Relaxed surfaces of ZrTiN2 (I41/amd)

Miller indices refer to the conventional cell with roughly a = 4.4 Å, c = 8.9 Å. A slab's termination, or an adsorbate's site, needn't be the most stable one. Unless it was free, the lattice is the bulk crystal's, which may come from another functional.

A (001) slab (12 N, 6 Ti and 6 Zr atoms), relaxed in r2SCAN:
24
Lattice="4.4433 0 0 0 4.4433 0 0 0 26.1146" pbc="T T F"
N 2.222 0 7.541
N 0 2.222 7.477
Zr 0 0 7.606
Ti 2.222 2.222 7.733
N 0 0 9.744
N 2.222 2.222 9.709
Ti 2.222 0 9.779
Zr 0 2.222 9.776
Ti 0 0 11.917
N 2.222 0 11.934
Zr 2.222 2.222 11.936
N 0 2.222 12.039
N 0 0 14.076
Zr 2.222 0 14.178
Ti 0 2.222 14.198
N 2.222 2.222 14.18
Zr 0 0 16.338
Ti 2.222 2.222 16.335
N 2.222 0 16.406
N 0 2.222 16.37
Ti 2.222 0 18.381
Zr 0 2.222 18.509
N 0 0 18.638
N 2.222 2.222 18.574

A (100) slab (20 N, 10 Ti and 10 Zr atoms), relaxed in r2SCAN:
40
Lattice="4.4433 0 0 0 8.8141 0 0 0 23.8867" pbc="T T F"
N 0 2.252 7.46
N 2.222 4.473 7.465
N 0 6.544 7.465
N 2.222 8.766 7.46
Zr 2.222 2.259 7.56
Zr 0 8.759 7.56
Ti 0 4.468 7.702
Ti 2.222 6.549 7.702
Ti 2.222 0.01 9.702
N 0 0.051 9.69
Ti 0 2.193 9.702
N 2.222 2.152 9.69
Zr 2.222 4.4 9.746
Zr 0 6.618 9.746
N 0 4.354 9.764
N 2.222 6.663 9.764
Zr 0 0.004 11.943
N 0 2.245 11.943
Zr 2.222 2.199 11.943
Ti 0 4.402 11.943
N 2.222 4.454 11.943
N 0 6.564 11.943
Ti 2.222 6.616 11.943
N 2.222 8.772 11.943
N 0 4.354 14.123
Zr 2.222 4.4 14.14
Zr 0 6.618 14.14
N 2.222 6.663 14.123
Ti 2.222 0.01 14.185
N 0 0.051 14.197
Ti 0 2.193 14.185
N 2.222 2.152 14.197
Ti 0 4.468 16.184
Ti 2.222 6.549 16.184
Zr 2.222 2.259 16.327
Zr 0 8.759 16.327
N 0 2.252 16.427
N 2.222 4.473 16.422
N 0 6.544 16.422
N 2.222 8.766 16.427
